Relaxed surfaces of FeGe (P6/mmm)

Miller indices refer to the conventional cell with roughly a = 5.0 Å, c = 4.0 Å. A slab's termination, or an adsorbate's site, needn't be the most stable one. Unless it was free, the lattice is the bulk crystal's, which may come from another functional.

A (0001) slab (12 Fe and 12 Ge atoms, net moment 0.1 μB), relaxed in r2SCAN with the first 12 atoms held:
24
Lattice="4.986 0 0 -2.493 4.318 0 0 0 28.4446" pbc="T T F"
Ge 2.493 1.439 5.725
Ge 0 2.879 5.725
Ge 0 0 7.76
Fe 2.493 0 7.866
Fe -1.247 2.159 7.866
Fe 1.247 2.159 7.866
Ge 2.493 1.439 9.907
Ge 0 2.879 9.907
Ge 0 0 11.951
Fe 2.493 0 11.951
Fe -1.247 2.159 11.951
Fe 1.247 2.159 11.951
Ge 2.493 1.439 13.995
Ge 0 2.879 13.995
Ge 0 0 16.043
Fe 2.493 0 16.043
Fe -1.247 2.159 16.043
Fe 1.247 2.159 16.043
Ge 2.493 1.439 18.099
Ge 0 2.879 18.099
Fe 2.493 0 20.085
Fe -1.247 2.159 20.085
Fe 1.247 2.159 20.085
Ge 0 0 20.51

A (0001) slab with F added as an adsorbate (1 F, 36 Fe and 36 Ge atoms, net moment 0.2 μB), relaxed in r2SCAN with the first 36 atoms held:
73
Lattice="0 8.636 0 -7.479 4.318 0 0 0 28.4446" pbc="T T F"
Ge -2.493 1.439 5.725
Ge -4.986 2.879 5.725
Ge 0 2.879 5.725
Ge -4.986 5.757 5.725
Ge 0 5.757 5.725
Ge -2.493 7.197 5.725
Ge 0 0 7.76
Ge -2.493 4.318 7.76
Ge -4.986 8.636 7.76
Fe -3.74 2.159 7.866
Fe -1.247 2.159 7.866
Fe -4.986 4.318 7.866
Fe 0 4.318 7.866
Fe -6.233 6.477 7.866
Fe -3.74 6.477 7.866
Fe -1.247 6.477 7.866
Fe -2.493 8.636 7.866
Fe -6.233 10.795 7.866
Ge -2.493 1.439 9.907
Ge -4.986 2.879 9.907
Ge 0 2.879 9.907
Ge -4.986 5.757 9.907
Ge 0 5.757 9.907
Ge -2.493 7.197 9.907
Ge 0 0 11.951
Fe -3.74 2.159 11.951
Fe -1.247 2.159 11.951
Fe -4.986 4.318 11.951
Ge -2.493 4.318 11.951
Fe 0 4.318 11.951
Fe -6.233 6.477 11.951
Fe -3.74 6.477 11.951
Fe -1.247 6.477 11.951
Ge -4.986 8.636 11.951
Fe -2.493 8.636 11.951
Fe -6.233 10.795 11.951
Ge -2.491 1.438 14.001
Ge -4.985 2.878 13.997
Ge -4.985 5.757 13.995
Ge -7.477 7.196 13.997
Ge -2.492 7.196 13.997
Ge -7.478 10.075 13.995
Fe -4.977 4.312 16.044
Fe -0.003 4.312 16.044
Fe -6.236 6.472 16.044
Fe -3.736 6.483 16.044
Fe -1.244 6.483 16.044
Fe -6.223 10.79 16.044
Fe -3.734 2.156 16.054
Fe -1.246 2.156 16.054
Ge -7.472 4.314 16.063
Ge -2.49 4.322 16.063
Ge -4.988 8.632 16.063
Fe -2.49 8.637 16.054
Ge -2.489 1.437 18.131
Ge -4.957 2.862 18.108
Ge -0.02 2.862 18.108
Ge -4.982 5.755 18.092
Ge -2.489 7.222 18.108
Ge -7.475 10.073 18.092
Fe -4.954 4.32 20.056
Fe -0.02 4.321 20.057
Fe -6.235 6.449 20.056
Fe -3.752 6.493 20.057
Fe -1.223 6.494 20.056
Fe -6.218 10.766 20.056
Fe -3.772 2.178 20.167
Fe -1.203 2.178 20.168
Fe -2.488 8.588 20.168
Ge -7.38 4.261 20.48
Ge -2.487 4.421 20.48
Ge -5.072 8.579 20.48
F -2.483 1.434 21.618
